Relaxed surfaces of Re3Te3Ge4 (Im-3m)

Miller indices refer to the conventional cell with roughly a = 9.0 Å. A slab's termination, or an adsorbate's site, needn't be the most stable one. Unless it was free, the lattice is the bulk crystal's, which may come from another functional.

A (211) slab (24 Ge, 18 Re and 18 Te atoms), relaxed in r2SCAN+rVV10 with the first 24 atoms held:
60
Lattice="7.9004 0 0 0 12.9013 0 0 0 25.6929" pbc="T T F"
Te 3.95 3.225 10.984
Ge 2.518 6.451 10.984
Ge 5.382 6.451 10.984
Te 3.95 9.676 10.984
Te 6.584 1.613 11.915
Te 6.584 11.289 11.915
Re 0.844 0 12.178
Re 6.111 4.259 12.25
Ge 0.839 4.395 12.171
Ge 0.839 8.507 12.171
Re 6.111 8.642 12.25
Ge 3.473 0 12.335
Re 4.423 2.192 13.443
Ge 7.061 6.451 13.358
Re 4.423 10.71 13.443
Ge 1.794 2.056 13.522
Re 1.789 6.451 13.515
Ge 1.794 10.845 13.522
Te 3.95 4.838 13.778
Te 3.95 8.063 13.778
Ge 0.115 0 14.709
Ge 5.152 0 14.709
Te 6.584 3.225 14.709
Te 6.584 9.676 14.709
Te 1.443 9.623 7.118
Ge 3.278 12.875 7.429
Te 3.817 4.655 7.931
Te 3.992 8.057 8.013
Ge 5.829 1.448 8.361
Re 3.553 2.088 8.633
Re 6.09 6.376 8.606
Re 3.513 10.724 8.612
Ge 6.019 10.864 8.611
Ge 0.709 6.51 8.848
Re 1.757 4.294 9.735
Ge 7.048 8.498 9.721
Re 1.82 8.647 9.684
Re 6.995 12.867 9.841
Te 1.245 1.65 9.877
Ge 4.347 12.828 9.898
Ge 7.14 4.603 9.957
Te 1.28 11.285 9.976
Ge 3.394 1.848 15.735
Te 1.354 8.067 15.717
Te 1.389 4.8 15.816
Ge 6.187 6.524 15.795
Re 3.539 6.485 15.852
Re 0.877 2.157 15.957
Re 0.814 10.705 16.009
Ge 3.486 10.854 15.972
Ge 1.924 12.842 16.845
Re 4.444 0.075 17.087
Re 6.981 4.363 17.06
Ge 4.515 8.488 17.082
Re 7.02 8.628 17.081
Ge 4.705 5.003 17.332
Te 6.542 11.295 17.679
Te 6.717 1.795 17.762
Ge 7.256 6.477 18.263
Te 1.19 9.729 18.574

A (211) slab (24 Ge, 18 Re and 18 Te atoms), relaxed in r2SCAN+rVV10 with the first 20 atoms held:
60
Lattice="7.9004 0 0 0 12.9013 0 0 0 24.7618" pbc="T T F"
Ge 2.749 0 10.984
Ge 7.785 0 10.984
Te 1.317 3.225 10.984
Te 1.317 9.676 10.984
Te 3.95 4.838 11.915
Te 3.95 8.063 11.915
Ge 6.106 2.056 12.171
Re 3.477 2.192 12.25
Re 6.111 6.451 12.178
Re 3.477 10.71 12.25
Ge 6.106 10.845 12.171
Ge 0.839 6.451 12.335
Ge 4.428 0 13.358
Re 1.789 4.259 13.443
Re 1.789 8.642 13.443
Re 7.056 0 13.515
Ge 7.061 4.395 13.522
Ge 7.061 8.507 13.522
Te 1.317 1.613 13.778
Te 1.317 11.289 13.778
Te 6.568 3.356 7.17
Te 6.568 9.545 7.17
Ge 0.775 6.451 7.463
Ge 5.644 6.451 7.557
Te 1.329 1.647 7.953
Te 1.329 11.254 7.953
Re 3.433 0 8.626
Re 0.857 4.304 8.606
Re 0.857 8.597 8.606
Ge 3.394 4.347 8.656
Ge 3.394 8.555 8.656
Ge 5.917 0 8.852
Re 7.064 2.203 9.662
Re 7.064 10.698 9.662
Ge 4.417 2.038 9.764
Ge 1.78 6.451 9.84
Re 4.4 6.451 9.796
Ge 4.417 10.863 9.764
Te 6.58 4.807 10.062
Te 6.58 8.094 10.062
Te 4.002 3.28 14.666
Ge 2.15 6.451 14.69
Te 4.002 9.622 14.666
Ge 5.75 6.451 14.75
Re 0.925 0 15.835
Te 6.649 1.627 15.816
Te 6.649 11.274 15.816
Ge 3.561 0 15.889
Re 6.171 4.302 15.945
Re 6.171 8.6 15.945
Ge 0.912 4.292 16.091
Ge 0.912 8.609 16.091
Re 4.355 2.203 16.937
Ge 7.387 6.451 16.87
Re 4.355 10.698 16.937
Ge 1.956 1.894 17.071
Re 2.032 6.451 17.058
Ge 1.956 11.008 17.071
Te 4.095 4.707 17.681
Te 4.095 8.194 17.681

A (111) slab (32 Ge, 24 Re and 24 Te atoms), relaxed in r2SCAN+rVV10 with the first 38 atoms held:
80
Lattice="12.9013 0 0 6.4507 11.1729 0 0 0 24.8231" pbc="T T F"
Ge 2.056 1.187 10.617
Re 6.451 1.194 10.622
Ge 10.845 1.187 10.617
Re 4.259 4.99 10.622
Re 8.642 4.99 10.622
Ge 6.451 8.799 10.617
Te 11.289 4.655 11.095
Te 14.514 4.655 11.095
Te 9.676 7.449 11.095
Te 16.127 7.449 11.095
Te 11.289 10.242 11.095
Te 14.514 10.242 11.095
Ge 4.395 2.537 11.572
Ge 8.507 2.537 11.572
Re 12.901 2.531 11.568
Ge 6.451 6.098 11.572
Re 8.642 9.908 11.568
Re 17.16 9.908 11.568
Ge 0 0 12.296
Ge 12.901 7.449 12.527
Ge 6.451 1.35 13.251
Ge 4.395 4.911 13.251
Ge 8.507 4.911 13.251
Re 12.901 4.918 13.256
Re 10.71 8.714 13.256
Re 15.093 8.714 13.256
Te 3.225 0 13.728
Te 9.676 0 13.728
Te 1.613 2.793 13.728
Te 11.289 2.793 13.728
Te 4.838 8.38 13.728
Te 8.063 8.38 13.728
Re 4.259 2.459 14.201
Re 8.642 2.459 14.201
Re 6.451 6.255 14.201
Ge 10.845 6.262 14.206
Ge 14.957 6.262 14.206
Ge 12.901 9.823 14.206
Ge 0 0 7.424
Re 2.129 1.229 8.137
Re 10.773 1.229 8.137
Ge 12.901 5.498 8.061
Ge 11.212 8.424 8.061
Ge 14.591 8.424 8.061
Re 6.451 8.715 8.137
Te 4.856 0.909 8.263
Te 8.045 0.909 8.263
Te 3.216 3.751 8.263
Te 9.686 3.751 8.263
Te 4.81 6.513 8.263
Te 8.091 6.513 8.263
Ge 12.901 2.213 9.017
Re 10.769 6.217 9.034
Re 15.034 6.217 9.034
Re 12.901 9.911 9.034
Ge 8.367 10.067 9.017
Ge 17.436 10.067 9.017
Ge 12.901 7.449 9.935
Ge 6.451 3.724 10.255
Ge 6.451 3.724 14.568
Ge 0 0 14.888
Re 2.133 1.231 15.789
Re 10.769 1.231 15.789
Ge 12.901 5.236 15.806
Ge 10.985 8.555 15.806
Ge 14.818 8.555 15.806
Re 6.451 8.71 15.789
Te 4.81 0.936 16.56
Te 8.091 0.936 16.56
Te 3.216 3.698 16.56
Te 9.686 3.698 16.56
Te 4.856 6.539 16.56
Te 8.045 6.539 16.56
Re 10.773 6.22 16.686
Re 15.03 6.22 16.686
Re 12.901 9.907 16.686
Ge 12.901 1.951 16.763
Ge 8.14 10.197 16.763
Ge 17.663 10.197 16.763
Ge 12.901 7.449 17.399

A (110) slab (32 Ge, 24 Re and 24 Te atoms), relaxed in r2SCAN+rVV10 with the first 28 atoms held:
80
Lattice="9.1226 0 0 0 12.9013 0 0 0 27.4213" pbc="T T F"
Te 0 1.613 12.098
Te 4.561 4.838 12.098
Te 4.561 8.063 12.098
Te 0 11.289 12.098
Ge 3.108 0 12.541
Ge 6.015 0 12.541
Ge 1.454 6.451 12.541
Ge 7.669 6.451 12.541
Re 4.561 2.192 12.677
Re 0 4.259 12.677
Re 0 8.642 12.677
Re 4.561 10.71 12.677
Te 2.281 3.225 13.711
Te 6.842 3.225 13.711
Te 2.281 9.676 13.711
Te 6.842 9.676 13.711
Re 0 2.192 14.744
Re 4.561 4.259 14.744
Re 4.561 8.642 14.744
Re 0 10.71 14.744
Ge 1.454 0 14.88
Ge 7.669 0 14.88
Ge 3.108 6.451 14.88
Ge 6.015 6.451 14.88
Te 4.561 1.613 15.323
Te 0 4.838 15.323
Te 0 8.063 15.323
Te 4.561 11.289 15.323
Te 6.842 3.225 7.165
Te 6.842 9.676 7.165
Re 4.725 2.111 8.429
Re 8.958 4.34 8.429
Re 8.958 8.562 8.429
Re 4.725 10.79 8.429
Ge 3.295 0 8.614
Ge 1.266 6.451 8.614
Ge 6.012 0 8.73
Te 0.128 1.61 8.683
Te 4.433 4.84 8.683
Ge 7.672 6.451 8.73
Te 4.433 8.061 8.683
Te 0.128 11.291 8.683
Re 1.526 0 10.523
Re 7.769 0 10.469
Ge 3.269 1.918 10.454
Ge 6.122 2.104 10.524
Ge 7.562 4.347 10.524
Ge 1.292 4.533 10.454
Re 3.035 6.451 10.523
Re 5.915 6.451 10.469
Ge 1.292 8.368 10.454
Ge 7.562 8.554 10.524
Ge 6.122 10.798 10.524
Ge 3.269 10.984 10.454
Re 6.088 0 16.898
Ge 1.56 2.104 16.898
Ge 3.001 4.347 16.898
Re 7.596 6.451 16.898
Ge 3.001 8.554 16.898
Ge 1.56 10.798 16.898
Re 3.207 0 16.953
Ge 7.83 1.918 16.967
Ge 5.854 4.533 16.967
Re 1.354 6.451 16.953
Ge 5.854 8.368 16.967
Ge 7.83 10.984 16.967
Ge 1.451 0 18.692
Te 4.689 1.61 18.739
Te 8.995 4.84 18.739
Ge 3.111 6.451 18.692
Te 8.995 8.061 18.739
Te 4.689 11.291 18.739
Ge 7.856 0 18.808
Ge 5.827 6.451 18.808
Re 0.164 2.111 18.993
Re 4.397 4.34 18.993
Re 4.397 8.562 18.993
Re 0.164 10.79 18.993
Te 2.281 3.225 20.257
Te 2.281 9.676 20.257

A (411) slab (40 Ge, 30 Re and 30 Te atoms), relaxed in r2SCAN+rVV10 with the first 42 atoms held:
100
Lattice="12.9013 0 0 -6.4507 13.6839 0 0 0 26.6418" pbc="T T F"
Te -3.225 12.924 11.171
Te 3.225 12.924 11.171
Re 0 2.554 11.474
Ge 4.395 2.556 11.466
Ge 8.507 2.556 11.466
Re -2.192 7.056 11.515
Re 2.192 7.056 11.515
Ge 0 11.546 11.56
Te 4.838 7.602 11.708
Te 8.063 7.602 11.708
Ge 6.451 4.495 12.152
Ge 0 0.067 12.34
Te -4.838 10.643 12.783
Te 4.838 10.643 12.783
Ge 0 6.7 12.931
Ge 2.056 2.005 13.025
Re 6.451 2.008 13.018
Ge 10.845 2.005 13.025
Re -2.192 11.189 12.976
Re 2.192 11.189 12.976
Te 3.225 5.322 13.321
Te 9.676 5.322 13.321
Ge -2.056 8.638 13.616
Ge 2.056 8.638 13.616
Re 6.451 8.635 13.624
Ge 0 3.943 13.711
Re -4.259 13.138 13.665
Re 4.259 13.138 13.665
Te 4.838 0 13.858
Te 8.063 0 13.858
Ge 0 10.576 14.302
Ge 6.451 6.148 14.49
Te 4.838 3.041 14.934
Te 8.063 3.041 14.934
Re 2.192 3.587 15.127
Re 10.71 3.587 15.127
Ge 6.451 12.781 15.081
Re 0 8.089 15.168
Ge 4.395 8.087 15.176
Ge 8.507 8.087 15.176
Te -3.225 11.403 15.471
Te 3.225 11.403 15.471
Ge 6.451 12.286 7.666
Te 1.946 1.432 7.998
Te 10.955 1.432 7.998
Te -1.765 11.998 8.23
Te 1.765 11.998 8.23
Ge 6.451 0.963 8.252
Re -4.283 12.577 8.811
Re 4.283 12.577 8.811
Te -3.207 6.905 8.954
Te 3.207 6.905 8.954
Ge 4.86 3.35 9.117
Ge 8.042 3.35 9.117
Re 0 2.803 9.18
Ge 6.451 5.473 9.179
Re 4.302 0.935 9.38
Re 8.599 0.935 9.38
Re 0 10.305 9.442
Ge -4.513 10.177 9.478
Ge 4.513 10.177 9.478
Ge 6.451 12.209 10.231
Te -1.66 4.515 10.441
Te 1.66 4.515 10.441
Ge 0 7.993 10.405
Re 4.257 5.096 10.829
Re 8.644 5.096 10.829
Ge -2.083 9.642 10.82
Ge 2.083 9.642 10.82
Ge 6.451 0.487 10.87
Re 6.451 9.663 10.955
Re 6.451 0.98 15.687
Ge 2.083 1.001 15.822
Ge 10.819 1.001 15.822
Re 4.257 5.547 15.813
Re 8.644 5.547 15.813
Ge 6.451 10.156 15.772
Ge 0 2.65 16.236
Te -1.66 6.128 16.201
Te 1.66 6.128 16.201
Ge 0 12.118 16.411
Re 0 0.339 17.199
Ge 4.513 0.466 17.164
Ge 8.388 0.466 17.164
Re -4.302 9.708 17.262
Re 4.302 9.708 17.262
Ge 6.451 5.17 17.463
Ge 4.86 7.293 17.525
Ge 8.042 7.293 17.525
Re 0 7.84 17.462
Te 3.207 3.738 17.688
Te 9.695 3.738 17.688
Re -2.168 11.75 17.831
Re 2.168 11.75 17.831
Ge 6.451 9.681 18.39
Te -4.686 12.329 18.411
Te 4.686 12.329 18.411
Te -1.946 9.211 18.644
Te 1.946 9.211 18.644
Ge 0 12.041 18.976
